Relaxed structures: Fm-3m NbN(100) on Pnnm Ti2Se(100)

10 cells of NbN(100) on 2 of Ti2Se(100), with [01-3] along [001]; the film is strained by +4.0% and −1.5% in the plane and −0.2% along its normal. The learned potential PET-MAD placed the film on the substrate, for up to three pairs of terminations. DFT then relaxed up to 6 Å on each side of the interface, with the rest of the substrate held and the rest of the film rigid, and the same atoms of each slab alone.

The interface (N60Nb60Se24Ti48), relaxed in r2SCAN+rVV10:
192
Lattice="6.8621 0 0 0 14.4875 0 0 0 38.4" pbc="T T F"
Se 1.715 8.29 7.259
Se 5.146 8.29 7.259
Se 3.43 1.246 7.592
Se 6.861 1.246 7.592
Se 1.712 4.906 7.923
Se 5.144 4.906 7.923
Ti 0 9.911 8.215
Ti 3.431 9.911 8.215
Ti 3.43 6.783 8.601
Ti 6.861 6.783 8.601
Ti 0.001 13.407 8.962
Ti 3.432 13.407 8.962
Ti 3.428 3.456 9.196
Ti 6.859 3.456 9.196
Se 1.716 11.486 9.231
Se 5.147 11.486 9.231
Ti 1.715 1.07 9.351
Ti 5.146 1.07 9.351
Ti 1.715 8.741 9.902
Ti 5.146 8.741 9.902
Ti 1.712 5.599 10.528
Ti 5.143 5.599 10.528
Se 1.713 2.976 11.029
Se 5.144 2.976 11.029
Ti 3.43 10.989 11.214
Ti 6.861 10.989 11.214
Ti 1.715 13.319 11.175
Ti 5.146 13.319 11.175
Ti 3.43 1.047 11.591
Ti 6.861 1.047 11.591
Ti 3.428 7.522 11.879
Ti 6.859 7.522 11.879
Ti 3.429 4.273 12.425
Ti 6.861 4.273 12.425
Se 1.714 9.428 12.374
Se 5.146 9.428 12.374
Se 3.414 13.186 13.011
Se 6.858 13.179 13.005
Se 1.717 6.021 13.206
Se 5.157 6.016 13.219
Se 3.403 2.183 13.829
Se 6.844 2.186 13.831
Ti 5.134 11.477 13.82
Ti 1.718 11.469 13.867
Ti 1.682 0.3 14.259
Ti 5.109 0.294 14.254
Ti 1.765 8.347 14.839
Ti 5.163 8.319 14.806
Ti 1.692 3.836 14.899
Ti 5.136 3.843 14.895
Ti 0.03 6.199 15.101
Ti 3.438 6.151 15.097
Se 6.855 10.147 15.415
Se 3.515 10.22 15.472
Ti 6.758 12.853 15.53
Ti 3.43 12.95 15.569
Ti 3.371 1.599 16.292
Ti 6.649 1.618 16.292
Se 3.433 4.141 16.746
Se 6.854 4.274 16.759
Ti 1.693 10.87 17.142
Ti 3.419 8.267 17.45
Ti 1.418 14.425 17.44
Ti 2.035 5.979 17.7
Ti 4.981 14.394 17.66
Ti 0.425 8.571 17.918
Se 6.698 12.446 17.936
Ti 5.736 6.158 18.041
Se 3.179 12.665 18.005
Ti 4.786 10.624 18.128
Ti 1.477 2.778 18.15
Ti 5.155 3.027 18.226
N 3.917 6.779 18.606
N 1.376 0.977 19.104
N 2.055 4.496 19.73
N 0.516 8.799 19.915
Nb 6.221 1.112 19.992
N 6.103 6.115 20.048
Nb 5.119 8.163 20.012
N 3.95 0.256 20.062
Nb 1.319 6.802 20.128
Nb 2.623 9.782 20.098
N 4.828 10.461 20.091
Nb 0.18 11.062 20.113
Nb 2.934 2.043 20.212
N 4.915 3.094 20.195
Nb 4.002 5.332 20.154
Nb 0.09 4.082 20.295
Nb 4.338 12.764 20.366
Nb 1.693 13.925 20.445
N 2.221 11.857 20.491
N 6.433 13.277 20.49
Nb 2.101 4.603 22.149
Nb 0.751 8.908 22.093
Nb 6.238 5.951 22.236
Nb 3.419 7.526 22.166
Nb 4.923 10.266 22.218
Nb 3.61 0.17 22.296
N 5.633 1.076 22.296
N 2.886 2.455 22.34
N 4.137 5.379 22.327
N 5.555 8.137 22.251
N 0.071 11.065 22.348
Nb 0.85 1.716 22.403
Nb 4.902 3.21 22.36
N 0.117 3.812 22.432
N 1.403 6.745 22.35
N 2.827 9.603 22.353
N 4.226 12.449 22.462
Nb 6.202 13.464 22.533
N 1.493 13.931 22.536
Nb 2.13 11.635 22.577
N 2.144 4.586 24.435
N 6.196 6.211 24.442
N 0.727 8.774 24.392
N 3.52 0.328 24.515
N 3.481 7.462 24.506
N 4.866 10.452 24.482
Nb 5.641 0.805 24.587
N 0.616 1.919 24.57
Nb 2.723 2.36 24.58
N 4.868 2.989 24.553
Nb 6.815 4.057 24.617
Nb 4.302 5.23 24.567
Nb 1.385 6.655 24.603
Nb 5.468 8.36 24.614
Nb 2.679 9.725 24.587
Nb 0.24 10.933 24.591
Nb 4.317 12.766 24.624
N 6.444 13.064 24.616
Nb 1.42 14.301 24.621
N 2.211 11.959 24.658
Nb 3.536 0.168 26.732
N 5.595 0.893 26.732
Nb 0.791 1.617 26.732
N 2.85 2.341 26.732
Nb 4.909 3.066 26.732
N 0.105 3.79 26.732
Nb 2.164 4.514 26.732
N 4.222 5.239 26.732
Nb 6.281 5.963 26.732
N 1.478 6.688 26.732
Nb 3.536 7.412 26.732
N 5.595 8.136 26.732
Nb 0.791 8.861 26.732
N 2.85 9.585 26.732
Nb 4.909 10.309 26.732
N 0.105 11.034 26.732
Nb 2.164 11.758 26.732
N 4.222 12.483 26.732
Nb 6.281 13.207 26.732
N 1.478 13.931 26.732
N 3.538 0.186 28.887
N 0.793 1.634 28.887
N 4.911 3.083 28.887
N 2.166 4.532 28.887
N 6.283 5.981 28.887
N 3.538 7.429 28.887
N 0.793 8.878 28.887
N 4.911 10.327 28.887
N 2.166 11.776 28.887
N 6.283 13.224 28.887
Nb 5.597 0.909 29.061
Nb 2.852 2.358 29.061
Nb 0.107 3.807 29.061
Nb 4.225 5.256 29.061
Nb 1.48 6.704 29.061
Nb 5.597 8.153 29.061
Nb 2.852 9.602 29.061
Nb 0.107 11.051 29.061
Nb 4.225 12.499 29.061
Nb 1.48 13.948 29.061
Nb 3.538 0.17 30.98
Nb 0.793 1.618 30.98
Nb 4.91 3.067 30.98
Nb 2.166 4.516 30.98
Nb 6.283 5.965 30.98
Nb 3.538 7.413 30.98
Nb 0.793 8.862 30.98
Nb 4.91 10.311 30.98
Nb 2.166 11.76 30.98
Nb 6.283 13.208 30.98
N 5.598 0.895 31.252
N 2.853 2.344 31.252
N 0.108 3.793 31.252
N 4.225 5.242 31.252
N 1.48 6.691 31.252
N 5.598 8.139 31.252
N 2.853 9.588 31.252
N 0.108 11.037 31.252
N 4.225 12.486 31.252
N 1.48 13.934 31.252

The interface (N60Nb60Se24Ti48), relaxed in r2SCAN+rVV10:
192
Lattice="6.8621 0 0 0 14.4875 0 0 0 38.4" pbc="T T F"
Se 1.715 8.318 7.05
Se 5.146 8.318 7.05
Se 1.713 4.932 7.711
Se 5.144 4.932 7.711
Ti 3.43 9.937 8.022
Ti 6.861 9.937 8.022
Ti 3.43 6.818 8.383
Ti 6.861 6.818 8.383
Ti 3.429 13.472 8.846
Ti 6.86 13.472 8.846
Ti 1.715 1.139 9.022
Ti 5.146 1.139 9.022
Se 1.715 11.508 9.043
Se 5.146 11.508 9.043
Ti 3.429 3.616 9.091
Ti 6.86 3.616 9.091
Ti 1.715 8.758 9.695
Ti 5.146 8.758 9.695
Ti 1.713 5.609 10.315
Ti 5.144 5.609 10.315
Se 1.713 2.973 10.831
Se 5.144 2.973 10.831
Ti 3.43 10.994 11.007
Ti 6.861 10.994 11.007
Ti 1.715 13.351 10.969
Ti 5.146 13.351 10.969
Ti 0 1.061 11.291
Ti 3.432 1.061 11.291
Ti 3.428 7.533 11.673
Ti 6.859 7.533 11.673
Ti 3.43 4.272 12.236
Ti 6.861 4.272 12.236
Se 1.714 9.433 12.164
Se 5.145 9.433 12.164
Se 0 13.243 12.83
Se 3.431 13.243 12.83
Se 1.716 6 12.947
Se 5.147 6 12.947
Se 3.398 2.18 13.537
Se 6.857 2.183 13.549
Ti 5.152 11.49 13.637
Ti 1.728 11.471 13.665
Ti 1.698 0.321 14.022
Ti 5.127 0.32 14.036
Ti 5.158 8.332 14.55
Ti 1.682 3.816 14.746
Ti 5.099 3.805 14.671
Ti 1.771 8.356 14.706
Ti 0.009 6.208 14.867
Ti 3.44 6.175 14.882
Se 0.012 10.142 15.286
Se 3.517 10.213 15.308
Ti 6.843 12.837 15.372
Ti 3.416 12.901 15.401
Ti 3.431 1.711 15.938
Ti 6.735 1.705 15.953
Se 3.478 4.284 16.592
Se 6.729 4.348 16.561
Ti 1.764 10.847 17.042
Ti 1.595 14.271 17.084
Ti 5.071 14.257 17.15
Ti 1.73 5.918 17.47
Se 6.759 12.33 17.876
Ti 1.53 3.154 17.955
Ti 0.424 8.6 18.047
Se 3.284 12.644 17.987
Ti 3.372 8.029 18.133
Ti 5.742 6.197 18.201
Se 6.787 1.152 18.349
Se 3.274 1.336 18.326
Ti 5.17 3.169 18.321
Ti 4.704 10.605 18.312
N 1.923 4.653 19.353
N 3.266 7.74 20.105
N 0.559 8.897 20.051
N 5.957 6.215 20.171
Nb 1.316 6.724 20.224
N 4.65 10.626 20.217
N 4.854 3.356 20.3
Nb 3.808 5.469 20.294
Nb 5.338 8.446 20.281
Nb 2.463 9.93 20.318
Nb 6.855 11.21 20.319
Nb 2.717 2.764 20.545
Nb 0.088 4.123 20.459
N 6.068 13.366 20.529
Nb 5.452 1.04 20.625
N 1.948 12.114 20.584
Nb 4.03 12.883 20.568
N 0.653 1.98 20.741
Nb 1.055 14.328 20.675
N 3.26 0.395 20.777
Nb 3.315 7.671 22.292
Nb 0.551 9.182 22.3
Nb 6.114 6.138 22.352
Nb 4.716 10.547 22.367
Nb 4.614 3.507 22.453
Nb 1.95 4.818 22.491
N 4.013 5.633 22.51
N 1.241 7.017 22.466
N 5.38 8.381 22.509
N 2.68 9.733 22.548
N 6.675 11.352 22.557
N 5.296 1.44 22.693
N 2.602 2.631 22.726
N 6.743 4.036 22.661
Nb 1.9 11.77 22.663
N 3.934 12.611 22.677
Nb 5.955 13.534 22.671
N 1.307 14.105 22.727
Nb 3.488 0.28 22.805
Nb 0.572 1.773 22.776
N 6.032 6.36 24.628
N 0.567 9.056 24.587
N 1.905 4.943 24.707
N 3.289 7.716 24.67
N 4.661 10.636 24.671
Nb 5.521 1.049 24.834
N 4.75 3.336 24.752
Nb 4.021 5.53 24.848
Nb 2.588 9.938 24.829
Nb 6.804 11.093 24.82
N 1.872 12.113 24.817
N 6.074 13.261 24.835
Nb 1.126 14.334 24.838
N 3.308 0.54 24.899
N 0.627 2.063 24.902
Nb 2.679 2.893 24.909
Nb 6.679 4.258 24.886
Nb 1.204 7.071 24.879
Nb 5.299 8.516 24.878
Nb 3.933 12.822 24.867
Nb 3.344 0.252 26.98
N 5.402 0.976 26.98
Nb 0.599 1.7 26.98
N 2.657 2.425 26.98
Nb 4.716 3.149 26.98
N 6.774 3.874 26.98
Nb 1.971 4.598 26.98
N 4.03 5.322 26.98
Nb 6.088 6.047 26.98
N 1.285 6.771 26.98
Nb 3.344 7.495 26.98
N 5.402 8.22 26.98
Nb 0.599 8.944 26.98
N 2.657 9.668 26.98
Nb 4.716 10.393 26.98
N 6.774 11.117 26.98
Nb 1.971 11.842 26.98
N 4.03 12.566 26.98
Nb 6.088 13.29 26.98
N 1.285 14.015 26.98
N 3.345 0.269 29.136
N 0.601 1.718 29.136
N 4.718 3.167 29.136
N 1.973 4.615 29.136
N 6.09 6.064 29.136
N 3.345 7.513 29.136
N 0.601 8.961 29.136
N 4.718 10.41 29.136
N 1.973 11.859 29.136
N 6.09 13.308 29.136
Nb 5.404 0.993 29.309
Nb 2.659 2.442 29.309
Nb 6.777 3.89 29.309
Nb 4.032 5.339 29.309
Nb 1.287 6.788 29.309
Nb 5.404 8.237 29.309
Nb 2.659 9.685 29.309
Nb 6.777 11.134 29.309
Nb 4.032 12.583 29.309
Nb 1.287 14.032 29.309
Nb 3.345 0.253 31.229
Nb 0.6 1.702 31.229
Nb 4.718 3.151 31.229
Nb 1.973 4.599 31.229
Nb 6.09 6.048 31.229
Nb 3.345 7.497 31.229
Nb 0.6 8.945 31.229
Nb 4.718 10.394 31.229
Nb 1.973 11.843 31.229
Nb 6.09 13.292 31.229
N 5.405 0.979 31.5
N 2.66 2.428 31.5
N 6.778 3.877 31.5
N 4.033 5.325 31.5
N 1.288 6.774 31.5
N 5.405 8.223 31.5
N 2.66 9.671 31.5
N 6.778 11.12 31.5
N 4.033 12.569 31.5
N 1.288 14.018 31.5

The interface (N60Nb60Se24Ti48), relaxed in r2SCAN+rVV10:
192
Lattice="6.8621 0 0 0 14.4875 0 0 0 38.4" pbc="T T F"
Se 3.429 2.146 7.097
Se 6.86 2.146 7.097
Ti 1.714 11.96 7.368
Ti 5.145 11.96 7.368
Ti 1.713 0.341 7.922
Ti 5.144 0.341 7.922
Ti 1.712 8.312 8.191
Ti 5.143 8.312 8.191
Ti 1.714 3.584 8.383
Ti 5.145 3.584 8.383
Ti 3.428 6.144 8.383
Ti 6.859 6.144 8.383
Se 3.429 10.303 8.364
Se 6.861 10.303 8.364
Ti 3.429 12.963 9.083
Ti 6.86 12.963 9.083
Ti 0 1.626 9.711
Ti 3.431 1.626 9.711
Se 3.43 4.266 10.148
Se 6.861 4.266 10.148
Ti 3.43 8.395 10.306
Ti 6.861 8.395 10.306
Ti 1.715 10.745 10.345
Ti 5.146 10.745 10.345
Ti 1.716 6.179 10.644
Ti 5.147 6.179 10.644
Ti 1.714 14.195 11.069
Ti 5.145 14.195 11.069
Se 3.43 12.292 11.54
Se 6.861 12.292 11.54
Ti 1.716 2.979 11.586
Ti 5.147 2.979 11.586
Se 1.716 8.482 12.199
Se 5.147 8.482 12.199
Se 0 1.244 12.307
Se 3.431 1.244 12.307
Se 1.729 5.08 12.984
Se 5.154 5.074 12.976
Ti 3.424 10.221 12.976
Ti 6.857 10.224 12.974
Ti 3.445 6.955 13.449
Ti 0.011 6.942 13.479
Ti 3.396 13.458 13.799
Ti 6.845 13.462 13.804
Ti 5.146 1.181 14.242
Ti 0.025 3.542 14.234
Ti 1.725 1.206 14.279
Ti 3.415 3.554 14.265
Se 1.703 11.503 14.367
Se 5.125 11.495 14.366
Ti 1.735 8.849 14.823
Ti 5.138 8.854 14.834
Ti 1.78 5.615 15.483
Ti 5.175 5.63 15.452
Ti 1.629 13.434 16.049
Ti 5.057 13.437 15.996
Se 5.154 3.045 16.113
Ti 3.404 11.034 16.204
Ti 6.845 10.984 16.161
Se 1.704 3.071 16.272
Ti 6.792 1.12 16.62
Ti 0.069 7.681 16.645
Ti 3.403 1.194 16.683
Ti 3.469 7.659 16.692
Se 1.703 9.534 17.459
Se 5.132 9.559 17.506
Ti 3.639 4.22 17.847
Se 6.717 13.082 17.76
Se 3.35 13.298 17.79
Se 1.77 6.114 17.921
Se 5.315 6.197 17.866
Ti 6.707 3.716 18.115
N 2.627 1.764 19.98
N 6.668 3.368 20.038
N 3.841 4.599 19.971
N 5.42 0.373 20.085
Nb 0.739 1.079 20.218
Nb 4.6 2.254 20.152
N 6.771 10.68 20.218
Nb 1.784 4.372 20.334
Nb 5.816 5.584 20.369
Nb 3.345 6.826 20.414
N 5.34 7.717 20.431
N 2.671 9.054 20.397
Nb 4.852 9.828 20.423
N 3.991 11.907 20.377
Nb 6.003 12.871 20.4
N 1.243 13.427 20.447
Nb 3.328 14.075 20.388
Nb 0.543 8.554 20.514
Nb 1.929 11.08 20.491
N 1.122 6.321 20.569
Nb 6.752 3.293 22.214
Nb 3.929 4.758 22.224
Nb 5.28 0.298 22.326
Nb 2.61 1.682 22.268
N 4.654 2.543 22.306
N 0.438 1.208 22.398
Nb 6.707 10.432 22.429
N 1.96 3.874 22.451
N 3.224 6.949 22.529
N 4.665 9.618 22.545
N 1.872 11.411 22.524
N 5.996 5.304 22.566
Nb 1.185 6.017 22.636
Nb 5.372 7.463 22.585
N 0.556 8.242 22.603
Nb 2.559 9.199 22.559
Nb 4.061 11.82 22.556
N 6.087 12.648 22.555
Nb 1.172 13.643 22.588
N 3.266 14.018 22.589
N 2.579 1.951 24.529
N 3.911 4.63 24.535
N 5.357 0.524 24.575
N 6.636 3.297 24.555
Nb 0.566 1.169 24.731
Nb 1.788 4.01 24.69
Nb 5.918 5.55 24.738
Nb 3.46 6.724 24.694
N 5.396 7.772 24.743
N 2.72 8.883 24.721
Nb 4.611 9.959 24.726
N 6.654 10.665 24.652
Nb 1.913 11.062 24.685
N 3.857 12.102 24.73
Nb 5.909 12.853 24.741
N 1.235 13.335 24.748
Nb 4.606 2.631 24.764
N 1.229 6.222 24.77
Nb 0.599 8.579 24.765
Nb 3.265 14.336 24.763
Nb 5.37 0.217 26.864
N 0.567 0.941 26.864
Nb 2.626 1.666 26.864
N 4.684 2.39 26.864
Nb 6.743 3.114 26.864
N 1.939 3.839 26.864
Nb 3.998 4.563 26.864
N 6.057 5.287 26.864
Nb 1.253 6.012 26.864
N 3.312 6.736 26.864
Nb 5.37 7.461 26.864
N 0.567 8.185 26.864
Nb 2.626 8.909 26.864
N 4.684 9.634 26.864
Nb 6.743 10.358 26.864
N 1.939 11.082 26.864
Nb 3.998 11.807 26.864
N 6.057 12.531 26.864
Nb 1.253 13.256 26.864
N 3.312 13.98 26.864
N 5.372 0.234 29.02
N 2.628 1.683 29.02
N 6.745 3.132 29.02
N 4 4.58 29.02
N 1.255 6.029 29.02
N 5.372 7.478 29.02
N 2.628 8.927 29.02
N 6.745 10.375 29.02
N 4 11.824 29.02
N 1.255 13.273 29.02
Nb 0.569 0.958 29.193
Nb 4.686 2.407 29.193
Nb 1.942 3.856 29.193
Nb 6.059 5.304 29.193
Nb 3.314 6.753 29.193
Nb 0.569 8.202 29.193
Nb 4.686 9.65 29.193
Nb 1.942 11.099 29.193
Nb 6.059 12.548 29.193
Nb 3.314 13.997 29.193
Nb 5.372 0.218 31.112
Nb 2.627 1.667 31.112
Nb 6.745 3.116 31.112
Nb 4 4.564 31.112
Nb 1.255 6.013 31.112
Nb 5.372 7.462 31.112
Nb 2.627 8.911 31.112
Nb 6.745 10.36 31.112
Nb 4 11.808 31.112
Nb 1.255 13.257 31.112
N 0.57 0.944 31.384
N 4.687 2.393 31.384
N 1.942 3.842 31.384
N 6.06 5.29 31.384
N 3.315 6.739 31.384
N 0.57 8.188 31.384
N 4.687 9.637 31.384
N 1.942 11.085 31.384
N 6.06 12.534 31.384
N 3.315 13.983 31.384
